Relaxed structures from a DFT study of a free-standing (100) film of 6 cation layers cut from polar orthorhombic (Pca21) ZrO2; polar axis c, 1×2 cell, bare, doped with 2 N for O and 1 O vacancy per 51 Å² cell

They can include metastable forms, forms that only their symmetry keeps from distorting, and reference structures, such as a clean host or a free molecule. Many lattices were held, and may come from another functional. Learned potentials proposed many of the starting structures, and made any amorphous part.

A film (2 N, 45 O and 24 Zr atoms), relaxed in r2SCAN+rVV10:
71
Lattice="5.0622 0 0 0 10.1693 0 0 0 29.3" pbc="T T F"
O 0.036 0.128 6.999
O 2.576 2.686 6.994
O 0.05 5.234 7.017
O 2.575 7.763 7.028
Zr 3.835 1.41 7.938
Zr 1.315 3.952 7.948
Zr 3.845 6.495 7.966
Zr 1.299 9.039 7.954
O 2.562 0.146 8.875
O 0.045 2.677 8.871
O 2.586 5.216 8.899
O 0.05 7.762 8.915
O 0.035 0.135 9.612
O 2.574 2.681 9.606
O 0.053 5.219 9.635
O 2.584 7.761 9.655
Zr 1.31 1.405 10.579
Zr 3.827 3.957 10.591
Zr 1.306 6.497 10.616
Zr 3.859 9.031 10.617
O 2.586 0.145 11.576
O 0.028 2.671 11.578
O 2.563 5.218 11.609
O 0.066 7.772 11.63
O 0.06 0.137 12.204
O 2.56 2.684 12.193
O 0.023 5.221 12.23
O 2.594 7.765 12.274
Zr 3.845 1.421 13.181
Zr 1.307 3.955 13.22
Zr 1.304 9.027 13.242
Zr 3.832 6.464 13.274
O 2.638 0.105 14.198
O 0.014 2.705 14.225
O 2.513 5.243 14.248
O 0.012 7.779 14.281
O 0.104 0.144 14.796
O 2.555 2.671 14.789
O 5.043 5.238 14.85
O 2.514 7.78 14.957
Zr 3.852 3.889 15.842
Zr 3.869 9.102 15.793
Zr 1.337 1.413 15.85
Zr 1.241 6.499 15.92
O 2.63 0.17 16.792
O 0.003 2.583 16.835
O 2.544 5.157 16.836
O 4.824 7.641 16.913
O 2.54 2.63 17.441
O 0.007 0.003 17.479
O 0.028 5.105 17.469
O 2.17 7.55 17.712
Zr 3.693 6.324 18.349
Zr 3.686 1.235 18.452
Zr 1.278 3.845 18.504
Zr 0.886 8.797 18.702
O 5.06 2.518 19.429
N 2.348 10.109 19.438
N 2.629 5.073 19.577
O 4.446 7.706 19.64
O 2.542 2.494 20.116
O 4.892 0.032 20.214
O 0.116 4.995 20.255
O 1.819 7.777 20.762
Zr 3.282 9.165 20.904
Zr 1.181 1.305 21.035
Zr 3.91 3.659 21.066
Zr 1.662 5.848 21.123
O 0.09 2.557 22.133
O 2.385 0.211 22.181
O 2.864 4.849 22.306

A film (2 N, 45 O and 24 Zr atoms), relaxed in r2SCAN+rVV10:
71
Lattice="5.0622 0 0 0 10.1693 0 0 0 29.5" pbc="T T F"
O 2.477 2.509 6.993
O 2.479 7.597 6.993
O 5.052 0.103 7.146
O 5.053 5.19 7.143
Zr 1.278 3.793 7.925
Zr 1.279 8.877 7.927
Zr 3.741 1.303 8.069
Zr 3.743 6.388 8.067
O 4.857 2.821 8.804
O 4.859 7.905 8.809
O 2.423 5.073 9.006
O 2.422 10.157 9.013
O 2.417 2.54 9.601
O 2.416 7.626 9.6
O 4.834 0.344 9.865
O 4.835 5.427 9.86
Zr 3.726 3.806 10.538
Zr 3.724 8.891 10.54
Zr 1.301 1.277 10.795
Zr 1.298 6.362 10.791
O 0.254 2.96 11.453
O 0.249 8.043 11.46
O 2.649 0.001 11.782
O 2.647 5.085 11.771
O 2.662 2.547 12.202
O 2.66 7.633 12.197
O 0.255 5.522 12.549
O 0.256 0.44 12.553
Zr 1.319 3.806 13.183
Zr 1.316 8.891 13.187
Zr 3.716 1.271 13.472
Zr 3.717 6.36 13.461
O 4.753 3.004 14.093
O 4.764 8.076 14.107
O 2.368 5.097 14.449
O 2.37 0.008 14.47
O 2.349 2.552 14.844
O 2.353 7.643 14.823
O 4.772 0.456 15.216
O 4.763 5.537 15.219
Zr 3.711 3.814 15.824
Zr 3.694 8.908 15.844
Zr 1.322 1.253 16.143
Zr 1.31 6.375 16.108
O 0.232 2.967 16.782
O 0.249 8.085 16.777
O 2.679 0.022 17.108
O 2.647 5.11 17.064
O 2.697 2.579 17.528
O 2.656 7.633 17.479
O 0.281 0.439 17.879
O 0.27 5.574 17.915
Zr 1.366 3.909 18.437
Zr 1.273 8.842 18.514
Zr 3.818 1.365 18.776
Zr 3.702 6.442 18.838
O 4.712 8.149 19.498
O 2.373 0.076 19.641
O 0.044 2.856 19.58
N 2.552 4.962 19.772
N 2.274 7.649 20.275
O 2.706 2.43 20.425
O 4.775 0.398 20.543
O 4.853 5.605 20.74
Zr 3.378 9.168 21.013
Zr 1.652 5.982 21.235
Zr 1.216 1.431 21.331
Zr 3.908 3.857 21.3
O 2.244 0.007 22.31
O 0.212 2.796 22.325
O 2.739 4.913 22.507

A film (2 N, 45 O and 24 Zr atoms), relaxed in r2SCAN+rVV10:
71
Lattice="5.0622 0 0 0 10.1693 0 0 0 29.4" pbc="T T F"
O 2.497 2.492 6.981
O 2.498 7.577 6.976
O 0.01 0.089 7.135
O 0.01 5.172 7.131
Zr 1.297 3.775 7.911
Zr 1.299 8.859 7.91
Zr 3.76 1.286 8.059
Zr 3.76 6.37 8.055
O 4.876 2.806 8.794
O 4.878 7.888 8.791
O 2.441 5.053 8.996
O 2.442 10.137 8.998
O 2.436 2.52 9.591
O 2.436 7.604 9.583
O 4.852 0.329 9.856
O 4.851 5.411 9.85
Zr 3.746 3.786 10.526
Zr 3.745 8.87 10.524
Zr 1.321 1.257 10.784
Zr 1.319 6.343 10.778
O 0.273 2.942 11.444
O 0.28 8.032 11.438
O 2.667 5.064 11.766
O 2.67 10.149 11.766
O 2.683 2.527 12.191
O 2.687 7.612 12.177
O 0.276 5.508 12.538
O 0.283 0.428 12.554
Zr 1.336 3.787 13.171
Zr 1.345 8.869 13.169
Zr 3.74 1.26 13.464
Zr 3.729 6.335 13.453
O 4.774 2.99 14.091
O 4.772 8.073 14.076
O 2.378 5.074 14.454
O 2.397 10.155 14.453
O 2.371 2.535 14.827
O 2.368 7.614 14.808
O 4.786 0.448 15.23
O 4.774 5.534 15.199
Zr 3.723 3.803 15.836
Zr 3.727 8.88 15.804
Zr 1.343 1.26 16.126
Zr 1.332 6.321 16.114
O 0.317 8.105 16.742
O 0.248 2.947 16.777
O 2.666 5.077 17.084
O 2.696 10.167 17.083
O 2.691 2.539 17.478
O 2.739 7.63 17.468
O 0.26 5.521 17.838
O 0.343 0.477 17.967
Zr 1.393 8.899 18.409
Zr 1.33 3.791 18.517
Zr 3.79 1.422 18.812
Zr 3.768 6.378 18.784
O 4.765 3.074 19.515
O 5.012 8.011 19.496
N 2.337 5.17 19.706
O 2.575 10.095 19.701
N 2.342 2.498 20.284
O 2.579 7.67 20.301
O 4.753 5.555 20.589
O 4.873 0.483 20.697
Zr 3.376 4.111 21.018
Zr 1.657 0.897 21.22
Zr 3.964 8.883 21.245
Zr 1.291 6.447 21.315
O 0.232 7.896 22.27
O 2.287 5.116 22.391
O 2.76 9.988 22.424

A film (2 N, 45 O and 24 Zr atoms), relaxed in r2SCAN+rVV10:
71
Lattice="5.0622 0 0 0 10.1693 0 0 0 29.5" pbc="T T F"
O 0.88 5.055 6.99
O 0.881 10.133 6.981
O 3.241 2.479 7.182
O 3.237 7.56 7.195
Zr 4.704 1.224 7.894
Zr 4.703 6.31 7.907
Zr 2.049 3.8 8.098
Zr 2.045 8.886 8.103
O 3.459 5.07 8.765
O 3.466 10.147 8.753
O 0.531 2.681 9.033
O 0.526 7.767 9.047
O 0.836 0.156 9.608
O 0.829 5.242 9.625
O 2.936 2.849 9.929
O 2.928 7.938 9.951
Zr 4.444 4.107 10.539
Zr 4.454 9.19 10.535
Zr 1.69 1.575 10.852
Zr 1.687 6.657 10.874
O 3.195 0.306 11.425
O 3.18 5.376 11.452
O 0.155 2.644 11.817
O 0.147 7.73 11.839
O 0.54 0.084 12.243
O 0.528 5.174 12.264
O 2.566 2.463 12.643
O 2.555 7.53 12.676
Zr 4.093 1.184 13.199
Zr 4.086 6.26 13.228
Zr 1.3 3.728 13.568
Zr 1.282 8.806 13.577
O 2.806 5.009 14.147
O 2.818 10.071 14.104
O 4.837 2.651 14.523
O 4.816 7.726 14.562
O 0.167 0.124 14.891
O 0.153 5.206 14.95
O 2.198 2.833 15.32
O 2.154 7.936 15.383
Zr 3.695 4.111 15.91
Zr 3.703 9.211 15.879
Zr 0.931 1.566 16.231
Zr 0.886 6.67 16.298
O 2.453 0.31 16.8
O 2.366 5.333 16.866
O 4.484 2.636 17.182
O 4.393 7.746 17.254
O 4.857 0.075 17.554
O 4.803 5.18 17.644
O 1.862 2.488 17.984
O 1.726 7.534 18.093
Zr 3.389 1.201 18.562
Zr 3.27 6.274 18.603
Zr 0.644 3.765 18.903
Zr 0.353 8.799 18.976
O 1.939 10.13 19.467
O 4.237 2.654 19.795
N 2.005 5.148 19.762
O 3.949 7.676 19.954
N 4.416 0.109 20.282
O 4.524 5.06 20.478
O 1.654 2.707 20.641
O 1.31 7.961 20.858
Zr 2.813 9.311 21.063
Zr 1.001 6.055 21.224
Zr 3.166 3.807 21.378
Zr 0.391 1.43 21.463
O 1.804 0.276 22.325
O 4.271 2.601 22.519
O 2.154 5.144 22.51

A film (2 N, 45 O and 24 Zr atoms), relaxed in r2SCAN+rVV10:
71
Lattice="5.0622 0 0 0 10.1693 0 0 0 29.4" pbc="T T F"
O 2.519 2.45 7.022
O 2.535 7.556 7.008
O 0.037 5.131 7.134
O 0.031 0.04 7.17
Zr 1.316 3.744 7.94
Zr 1.328 8.823 7.951
Zr 3.788 1.248 8.093
Zr 3.796 6.331 8.068
O 4.908 2.757 8.833
O 4.929 7.824 8.848
O 2.481 5.019 8.993
O 2.474 10.103 9.033
O 2.463 2.49 9.638
O 2.471 7.572 9.614
O 4.9 5.34 9.839
O 4.895 0.272 9.887
Zr 3.774 3.757 10.56
Zr 3.766 8.84 10.564
Zr 1.35 1.219 10.821
Zr 1.32 6.323 10.786
O 0.269 2.866 11.5
O 0.271 7.974 11.513
O 2.663 5.042 11.746
O 2.693 10.121 11.795
O 2.695 7.6 12.205
O 2.702 2.497 12.25
O 0.252 5.42 12.507
O 0.302 0.378 12.596
Zr 1.338 3.75 13.199
Zr 1.377 8.855 13.227
Zr 3.753 6.309 13.433
Zr 3.8 1.258 13.523
O 4.811 2.948 14.183
O 4.881 7.944 14.176
O 2.38 5.076 14.401
O 2.488 10.136 14.494
O 2.404 7.61 14.811
O 2.389 2.522 14.894
O 4.761 5.467 15.166
O 4.915 0.34 15.278
Zr 3.681 3.841 15.893
Zr 3.747 8.853 15.855
Zr 1.278 6.365 16.043
Zr 1.425 1.221 16.207
O 5.052 2.696 16.934
O 0.304 8.055 16.927
O 2.408 5.017 16.987
N 2.837 10.156 17.216
O 2.748 7.536 17.431
O 2.484 2.649 17.526
O 0.029 5.393 17.715
O 0.621 0.524 18.259
Zr 3.857 1.393 18.396
Zr 1.512 8.849 18.476
Zr 1.222 3.943 18.562
Zr 3.899 6.55 18.842
O 4.633 3.014 19.517
O 2.37 5.362 19.6
N 0.087 7.963 19.688
O 2.611 7.976 20.229
O 3.767 0.64 20.278
O 1.998 2.885 20.342
O 4.86 5.401 20.466
Zr 0.43 1.768 21.059
Zr 3.403 4.153 21.21
Zr 1.235 6.627 21.225
Zr 4.269 8.96 21.21
O 0.845 10.118 21.628
O 4.49 2.863 22.292
O 2.357 5.383 22.301
O 5.037 7.574 22.392

A film (2 N, 45 O and 24 Zr atoms), relaxed in r2SCAN+rVV10:
71
Lattice="5.0622 0 0 0 10.1693 0 0 0 29.3" pbc="T T F"
O 2.484 2.375 7.018
O 2.453 7.418 7.029
O 5.033 5.028 7.222
O 5.053 10.125 7.157
Zr 1.278 3.63 7.975
Zr 1.262 8.716 7.953
Zr 3.744 1.148 8.086
Zr 3.712 6.23 8.127
O 4.821 7.762 8.834
O 4.859 2.662 8.868
O 2.429 9.997 9.001
O 2.395 4.914 9.093
O 2.408 2.386 9.612
O 2.372 7.474 9.631
O 4.838 0.177 9.864
O 4.796 5.302 9.952
Zr 3.699 3.647 10.589
Zr 3.713 8.731 10.552
Zr 1.275 1.139 10.805
Zr 1.283 6.212 10.865
O 0.242 2.822 11.511
O 0.248 7.899 11.506
O 2.627 10.031 11.756
O 2.64 4.937 11.889
O 2.669 2.413 12.182
O 2.706 7.502 12.195
O 0.23 0.273 12.541
O 0.247 5.401 12.648
Zr 1.323 3.656 13.222
Zr 1.343 8.764 13.171
Zr 3.714 1.13 13.485
Zr 3.66 6.184 13.551
O 4.734 2.884 14.157
O 4.951 7.787 14.318
O 2.389 10.044 14.424
O 2.204 4.987 14.639
O 2.305 2.412 14.743
O 2.425 7.576 14.7
O 4.776 0.367 15.199
O 4.527 5.451 15.347
Zr 3.662 3.623 15.809
Zr 3.628 8.843 15.86
Zr 1.097 6.594 15.962
Zr 1.261 1.297 16.226
O 0.108 2.861 16.906
O 0.11 8.059 16.972
O 2.673 0.036 17.066
N 2.62 7.491 17.35
N 2.596 2.74 17.437
O 0.482 5.507 17.687
O 0.27 0.38 17.89
Zr 1.517 8.939 18.509
Zr 1.327 3.883 18.615
Zr 4.023 6.64 18.637
Zr 3.789 1.455 18.669
O 2.899 5.082 19.2
O 2.549 0.143 19.64
O 4.985 2.833 19.608
O 0.106 7.984 19.656
O 2.631 7.771 20.197
O 2.472 2.757 20.301
O 0.153 5.396 20.353
O 4.927 0.408 20.574
Zr 3.817 4.111 21.123
Zr 1.206 6.769 21.302
Zr 3.715 9.215 21.297
Zr 1.205 1.583 21.38
O 2.574 5.432 22.001
O 5.035 2.925 22.233
O 2.421 0.222 22.282
O 4.998 7.956 22.276

A film (2 N, 45 O and 24 Zr atoms), relaxed in r2SCAN+rVV10:
71
Lattice="5.0622 0 0 0 10.1693 0 0 0 29.4" pbc="T T F"
O 1.863 2.664 6.981
O 1.898 7.783 7.012
O 4.539 5.255 7.096
O 4.553 0.159 7.201
Zr 3.111 1.433 7.92
Zr 3.146 6.514 7.907
Zr 0.676 3.953 8.034
Zr 0.708 9.027 8.117
O 4.364 2.68 8.771
O 4.397 7.735 8.824
O 2.149 5.086 8.967
O 2.196 -0.001 9.057
O 1.925 2.533 9.63
O 1.942 7.619 9.63
O 4.772 4.991 9.8
O 4.845 10.019 9.939
Zr 3.362 3.683 10.532
Zr 3.357 8.75 10.573
Zr 0.979 6.209 10.78
Zr 1.031 1.121 10.863
O 4.622 2.422 11.482
O 4.654 7.534 11.527
O 2.461 5.123 11.725
O 2.54 0.032 11.829
O 2.191 2.579 12.254
O 2.219 7.667 12.27
O 5.059 5.188 12.455
O 0.126 0.206 12.671
Zr 3.668 1.492 13.24
Zr 3.697 6.541 13.219
Zr 1.28 4.002 13.459
Zr 1.395 9.091 13.574
O 4.931 2.719 14.205
O 5.051 7.702 14.261
O 2.7 5.136 14.396
O 2.911 0.017 14.528
O 2.51 2.567 14.931
O 2.559 7.655 14.875
O 0.199 5.085 15.077
O 0.494 10.006 15.392
Zr 3.96 3.74 15.92
Zr 4.005 8.752 15.918
Zr 1.513 6.267 16.044
Zr 1.741 1.158 16.267
O 0.204 2.491 16.913
O 2.638 4.918 16.956
O 0.454 7.806 17.114
N 3.174 10.088 17.265
O 2.971 7.438 17.436
O 2.752 2.578 17.617
O 0.223 5.21 17.659
O 0.934 0.437 18.331
Zr 4.16 1.33 18.466
Zr 1.811 8.776 18.508
Zr 1.55 3.948 18.623
Zr 4.294 6.571 18.789
O 4.999 2.933 19.541
O 2.772 5.334 19.562
N 0.443 7.922 19.768
O 2.973 7.954 20.219
O 4.118 0.585 20.363
O 2.36 2.861 20.394
O 0.234 5.329 20.371
Zr 0.804 1.706 21.096
Zr 3.806 4.12 21.18
Zr 1.612 6.582 21.215
Zr 4.62 8.901 21.29
O 1.179 10.06 21.728
O 4.884 2.851 22.296
O 2.791 5.376 22.271
O 0.345 7.471 22.419

A film (2 N, 45 O and 24 Zr atoms), relaxed in r2SCAN+rVV10:
71
Lattice="5.0622 0 0 0 10.1693 0 0 0 29.3" pbc="T T F"
O 4.959 0.3 6.995
O 2.372 2.714 7.014
O 5.044 5.453 7.194
O 2.571 7.949 7.42
Zr 3.687 1.536 7.997
Zr 1.222 4.063 7.999
Zr 1.179 9.308 8.019
Zr 3.822 6.628 8.303
O 4.819 2.971 8.757
O 0.152 7.956 9.045
O 2.613 0.125 9.136
O 2.45 5.282 9.086
O 0.094 0.377 9.556
O 2.429 2.7 9.604
O 4.953 5.389 9.813
O 2.933 7.574 10.306
Zr 3.759 3.89 10.588
Zr 4.096 9.219 10.711
Zr 1.434 1.298 10.838
Zr 1.305 6.421 10.797
O 0.303 3.007 11.401
O 0.466 8.029 11.659
O 2.697 5.233 11.881
O 2.562 10.025 11.913
N 0.023 0.402 12.199
O 2.69 2.572 12.178
O 0.262 5.469 12.51
Zr 1.296 3.771 13.184
Zr 1.006 9.223 13.419
Zr 3.73 1.232 13.503
Zr 3.757 6.179 13.598
O 4.729 2.997 14.083
O 4.625 7.92 14.057
O 2.323 4.996 14.538
O 2.443 10.151 14.554
O 2.286 7.548 14.712
O 2.324 2.49 14.847
N 4.958 0.196 14.959
O 4.747 5.431 15.207
Zr 3.703 8.836 15.78
Zr 3.672 3.691 15.884
Zr 1.307 1.149 16.121
Zr 1.335 6.285 16.12
O 0.228 7.947 16.732
O 0.232 2.866 16.757
O 2.661 5.012 17.119
O 2.67 10.083 17.127
O 2.653 2.474 17.549
O 2.616 7.52 17.494
O 0.221 0.303 17.819
O 0.237 5.395 17.826
Zr 1.273 3.727 18.516
Zr 1.278 8.803 18.487
Zr 3.711 6.249 18.747
Zr 3.704 1.152 18.77
O 4.81 7.876 19.42
O 4.841 2.76 19.453
O 2.41 4.981 19.701
O 2.374 10.069 19.702
O 2.422 2.424 20.308
O 2.401 7.512 20.271
O 4.823 0.178 20.491
O 4.857 5.249 20.47
Zr 3.733 3.743 21.236
Zr 3.715 8.825 21.226
Zr 1.256 1.147 21.368
Zr 1.267 6.229 21.362
O 5.029 7.621 22.138
O 5.043 2.548 22.164
O 2.473 4.961 22.305
O 2.45 10.029 22.304

A film (2 N, 45 O and 24 Zr atoms), relaxed in r2SCAN+rVV10:
71
Lattice="5.0622 0 0 0 10.1693 0 0 0 29.3" pbc="T T F"
O 2.39 2.597 6.991
O 4.931 0.166 7.127
O 2.32 7.664 7.07
O 4.91 5.245 7.208
Zr 1.178 3.86 7.944
Zr 1.113 8.958 7.982
Zr 3.635 1.377 8.06
Zr 3.599 6.456 8.125
O 4.804 2.842 8.87
O 4.702 7.968 8.883
O 2.324 0.066 8.988
O 2.305 5.129 9.028
O 2.346 2.612 9.591
O 2.235 7.706 9.698
O 4.763 0.34 9.816
O 4.702 5.507 9.934
Zr 3.612 3.883 10.579
Zr 3.56 8.999 10.572
Zr 1.151 1.39 10.746
Zr 1.095 6.481 10.906
O 0.144 3.023 11.504
O 5.007 8.052 11.617
O 2.506 0.145 11.752
O 2.5 5.208 11.79
O 2.601 2.671 12.161
O 2.387 7.78 12.303
O 0.114 0.498 12.463
O 0.099 5.532 12.718
Zr 1.308 3.878 13.275
Zr 1.096 9.084 13.317
Zr 3.598 1.405 13.418
Zr 3.508 6.503 13.395
O 4.697 3.095 14.195
O 4.859 7.813 14.26
O 2.533 10.127 14.424
N 2.445 5.158 14.612
N 2.214 2.474 14.815
O 5.024 0.118 14.96
O 2.404 7.745 15.024
Zr 3.497 3.592 15.843
Zr 3.87 8.882 15.908
Zr 1.337 1.126 16.079
Zr 1.586 6.335 16.232
O 4.862 2.306 16.785
O 4.966 7.411 16.82
O 2.668 10.092 17.11
O 2.836 5.028 17.234
O 0.33 5.053 17.547
O 2.435 2.478 17.601
O 2.529 7.524 17.737
O 0.15 10.067 17.678
Zr 3.991 1.352 18.494
Zr 4.104 6.338 18.541
Zr 1.555 3.949 18.764
Zr 1.528 9.021 18.787
O 0.053 2.719 19.464
O 0.027 7.801 19.52
O 2.806 0.145 19.695
O 2.798 5.254 19.741
O 0.288 5.179 20.3
O 0.329 0.058 20.405
O 2.644 2.709 20.358
O 2.575 7.838 20.485
Zr 4.062 3.873 21.244
Zr 1.603 1.283 21.348
Zr 4.072 8.941 21.284
Zr 1.576 6.356 21.368
O 0.247 2.605 22.157
O 0.187 7.606 22.208
O 2.866 0.087 22.309
O 2.825 5.106 22.309

A film (2 N, 45 O and 24 Zr atoms), relaxed in r2SCAN+rVV10:
71
Lattice="5.0622 0 0 0 10.1693 0 0 0 29.3" pbc="T T F"
O 4.973 0.284 7.013
O 2.383 2.701 7.033
O 0.001 5.447 7.169
O 2.602 7.943 7.423
Zr 3.695 1.524 8.01
Zr 1.225 4.065 7.999
Zr 1.2 9.295 8.025
Zr 3.85 6.618 8.296
O 4.843 2.947 8.756
O 2.626 0.108 9.147
O 2.483 5.27 9.072
O 0.196 7.925 9.051
O 0.11 0.35 9.578
O 2.457 2.684 9.636
O 5.001 5.343 9.769
O 2.993 7.535 10.325
Zr 3.79 3.888 10.59
Zr 4.14 9.188 10.738
Zr 1.453 1.269 10.85
Zr 1.331 6.392 10.78
O 0.293 2.953 11.411
O 0.546 8.016 11.649
O 2.693 5.202 11.863
O 2.607 10.003 11.914
N 0.072 0.363 12.245
O 2.686 2.546 12.214
O 0.24 5.434 12.451
Zr 1.272 3.776 13.18
Zr 1.103 9.112 13.426
Zr 3.744 1.231 13.455
Zr 3.704 6.203 13.584
O 4.631 7.956 14.028
O 4.782 2.901 14.118
O 2.342 4.944 14.511
O 2.47 0.022 14.555
N 2.268 7.541 14.639
O 2.361 2.483 14.886
O 4.991 0.164 14.985
O 4.758 5.396 15.135
Zr 3.61 8.742 15.762
Zr 3.674 3.715 15.89
Zr 1.324 6.307 16.044
Zr 1.34 1.174 16.143
O 0.174 7.932 16.722
O 0.195 2.814 16.765
O 2.614 5.013 17.096
O 2.671 10.087 17.108
O 2.587 7.53 17.465
O 2.608 2.459 17.556
O 0.215 0.298 17.796
O 0.161 5.337 17.786
Zr 1.228 3.733 18.511
Zr 1.232 8.792 18.469
Zr 3.679 6.23 18.717
Zr 3.688 1.133 18.761
O 4.787 7.844 19.405
O 4.83 2.724 19.457
O 2.396 4.958 19.683
O 2.357 10.044 19.681
O 2.415 2.396 20.316
O 2.374 7.489 20.252
O 4.853 5.213 20.437
O 4.811 0.142 20.466
Zr 3.721 3.717 21.227
Zr 3.69 8.798 21.206
Zr 1.246 6.206 21.346
Zr 1.236 1.121 21.356
O 5.001 7.589 22.12
O 5.026 2.518 22.16
O 2.461 4.944 22.287
O 2.43 9.998 22.287

A film (2 N, 45 O and 24 Zr atoms), relaxed in r2SCAN+rVV10:
71
Lattice="5.0622 0 0 0 10.1693 0 0 0 29.3" pbc="T T F"
O 2.698 7.724 6.997
O 0.148 0.096 7.086
O 0.035 5.054 7.081
O 2.478 2.544 7.433
Zr 1.451 8.956 7.947
Zr 3.919 6.413 7.968
Zr 3.953 1.264 8.111
Zr 1.236 3.889 8.252
O 0.19 7.69 8.799
O 2.625 0.062 8.975
O 2.579 5.243 8.963
O 4.79 2.769 9.224
O 0.046 5.291 9.636
O 2.681 7.748 9.683
O 5.02 0.263 9.769
O 2.105 2.979 10.184
Zr 1.209 6.671 10.606
Zr 3.703 4.189 10.669
Zr 3.643 9.224 10.728
Zr 0.832 1.662 11.034
O 0.152 8.111 11.458
O 2.323 0.288 11.756
O 2.302 5.274 11.848
N 4.47 2.897 12.091
O 4.839 5.598 12.073
O 4.808 0.202 12.345
O 2.57 7.897 12.339
O 1.704 2.39 12.96
Zr 0.911 4.253 13.144
Zr 1.093 9.093 13.217
Zr 3.461 1.411 13.346
Zr 3.539 6.417 13.478
O 4.992 7.779 14.241
O 2.343 5.04 14.472
O 2.422 10.085 14.468
N 4.871 5.105 14.735
O 4.972 0.31 14.927
O 2.996 2.368 15.146
O 2.568 7.543 15.052
Zr 1.097 6.325 15.865
Zr 3.79 8.969 15.905
Zr 1.386 1.262 16.028
Zr 3.695 4.013 16.058
O 0.345 2.91 16.588
O 0.239 7.938 16.828
O 2.685 0.107 17.086
O 2.403 5.261 17.086
O 4.954 5.266 17.525
O 0.182 0.301 17.642
O 2.685 2.674 17.736
O 2.759 7.833 17.71
Zr 1.201 3.914 18.472
Zr 1.254 8.945 18.531
Zr 3.743 1.231 18.741
Zr 3.697 6.381 18.731
O 0.007 2.629 19.436
O 0.038 7.674 19.521
O 2.522 4.974 19.644
O 2.537 10.059 19.694
O 5.061 5.114 20.283
O 5.058 0.03 20.353
O 2.666 2.344 20.438
O 2.638 7.461 20.415
Zr 3.895 3.719 21.229
Zr 1.402 1.103 21.348
Zr 1.367 6.201 21.316
Zr 3.897 8.793 21.274
O 0.135 2.493 22.149
O 2.621 4.946 22.249
O 0.112 7.543 22.195
O 2.624 10.001 22.303
